Relaxed surfaces of Pa2Pt (Fmmm)

Miller indices refer to the conventional cell with roughly a = 5.6 Å, b = 9.7 Å, c = 10.2 Å. A slab's termination, or an adsorbate's site, needn't be the most stable one. Unless it was free, the lattice is the bulk crystal's, which may come from another functional.

A (113) slab (20 Pa and 10 Pt atoms), relaxed in r2SCAN:
30
Lattice="5.5619 0 0 -1.3864 8.8387 0 0 0 27.9812" pbc="T T F"
Pt 1.584 4.525 7.976
Pa -1.067 8.574 8.282
Pa 2.684 1.999 8.424
Pa 4.226 5.293 8.764
Pt -0.191 2.499 8.896
Pa 1.225 7.425 8.894
Pt 4.136 0.522 10.471
Pa 1.455 4.558 10.78
Pa 4.205 6.708 11.005
Pa 1.355 1.164 11.469
Pa 4.107 3.305 11.634
Pt 1.447 7.342 11.929
Pt 0.028 5.38 13.305
Pa 4.235 0.623 13.536
Pa 1.385 2.711 13.643
Pa 2.791 6.128 14.338
Pa -0.059 8.215 14.445
Pt 4.147 3.458 14.676
Pt 2.729 1.497 16.052
Pa 0.068 5.534 16.347
Pa 2.821 7.674 16.512
Pa -0.03 2.131 16.976
Pa 2.721 4.281 17.201
Pt 0.039 8.317 17.51
Pa 2.951 1.413 19.087
Pt 4.367 6.34 19.085
Pa -0.05 3.546 19.217
Pa 1.492 6.84 19.558
Pa 5.243 0.264 19.699
Pt 2.591 4.314 20.005

A (131) slab (20 Pa and 10 Pt atoms), relaxed in r2SCAN:
30
Lattice="5.7989 0 0 1.7941 8.765 0 0 0 27.5715" pbc="T T F"
Pt 3.082 1.287 7.995
Pa 2.025 6.218 8.303
Pa 4.376 3.855 8.438
Pa 5.885 0.776 8.491
Pt 1.396 3.414 8.842
Pa 4.32 7.333 8.775
Pt 5.964 5.423 10.357
Pa 3.28 1.543 10.767
Pa 1.83 7.935 11.096
Pa 3.088 4.933 11.158
Pa 5.655 2.595 11.435
Pt 4.714 7.46 11.768
Pt 1.575 0.716 13.135
Pa 6.411 5.592 13.425
Pa 3.113 3.229 13.72
Pa 4.48 0.244 13.851
Pa 2.977 6.646 14.146
Pt 6.018 2.757 14.437
Pt 4.673 4.778 15.803
Pa 1.938 0.878 16.137
Pa 6.299 7.305 16.414
Pa 1.758 4.303 16.475
Pa 4.313 1.929 16.804
Pt 3.423 6.815 17.214
Pt 0.398 0.058 18.73
Pa 5.067 4.905 18.797
Pa 1.708 2.697 19.08
Pa 5.012 8.382 19.133
Pa 1.563 6.02 19.268
Pt 4.511 2.186 19.576

A (011) slab (16 Pa and 8 Pt atoms), relaxed in r2SCAN:
24
Lattice="5.5646 0 0 0 7.0057 0 0 0 28.2233" pbc="T T F"
Pa 2.782 0.937 8.187
Pa 0 5.859 8.236
Pt 1.394 3.422 8.788
Pt 4.171 3.422 8.788
Pa 0 0.95 9.94
Pa 2.782 5.92 9.884
Pa 2.782 2.305 11.206
Pa 0 4.389 11.377
Pt 1.395 6.925 12.459
Pt 4.169 6.925 12.459
Pa 0 2.431 13.199
Pa 2.782 4.406 13.444
Pa 0 5.525 14.78
Pa 2.782 0.495 15.025
Pt 1.387 3.007 15.764
Pt 4.178 3.007 15.764
Pa 2.782 5.542 16.846
Pa 0 0.621 17.017
Pa 2.782 1.976 18.283
Pa 0 4.012 18.339
Pt 1.389 6.51 19.436
Pt 4.176 6.51 19.436
Pa 0 1.989 20.036
Pa 2.782 4.073 19.987

A (130) slab (32 Pa and 16 Pt atoms), relaxed in r2SCAN:
48
Lattice="9.6366 0 0 0 10.1758 0 0 0 25.3539" pbc="T T F"
Pa 5.584 0 7.903
Pa 9.141 0 7.981
Pa 2.451 1.284 8.03
Pt 7.406 2.275 8.04
Pt 7.406 7.9 8.04
Pa 2.451 8.892 8.03
Pt 4.747 2.67 8.986
Pt 4.747 7.506 8.986
Pa 3.122 5.088 9.131
Pa 6.509 5.088 9.147
Pa 9.61 3.767 9.169
Pa 9.61 6.409 9.169
Pa 0.811 0 10.635
Pa 7.197 1.346 10.641
Pt 2.411 2.613 10.598
Pt 2.411 7.563 10.598
Pa 7.197 8.83 10.641
Pa 4.063 0 10.708
Pt 9.608 2.552 11.926
Pa 4.842 3.739 11.894
Pa 7.988 5.088 11.9
Pa 4.842 6.437 11.894
Pt 9.608 7.623 11.926
Pa 1.617 5.088 12.065
Pa 5.613 0 13.289
Pt 7.258 2.536 13.428
Pt 7.258 7.64 13.428
Pa 8.878 0 13.454
Pa 2.388 1.349 13.46
Pa 2.388 8.826 13.46
Pa 3.167 5.088 14.646
Pa 0.033 3.742 14.713
Pa 6.419 5.088 14.719
Pa 0.033 6.434 14.713
Pt 4.819 2.475 14.756
Pt 4.819 7.701 14.756
Pa 0.721 0 16.207
Pa 4.108 0 16.222
Pa 7.257 1.321 16.185
Pa 7.257 8.855 16.185
Pt 2.483 2.418 16.367
Pt 2.483 7.757 16.367
Pt 9.461 2.813 17.314
Pa 4.778 3.804 17.324
Pa 4.778 6.372 17.324
Pt 9.461 7.363 17.314
Pa 7.726 5.088 17.373
Pa 1.646 5.088 17.451
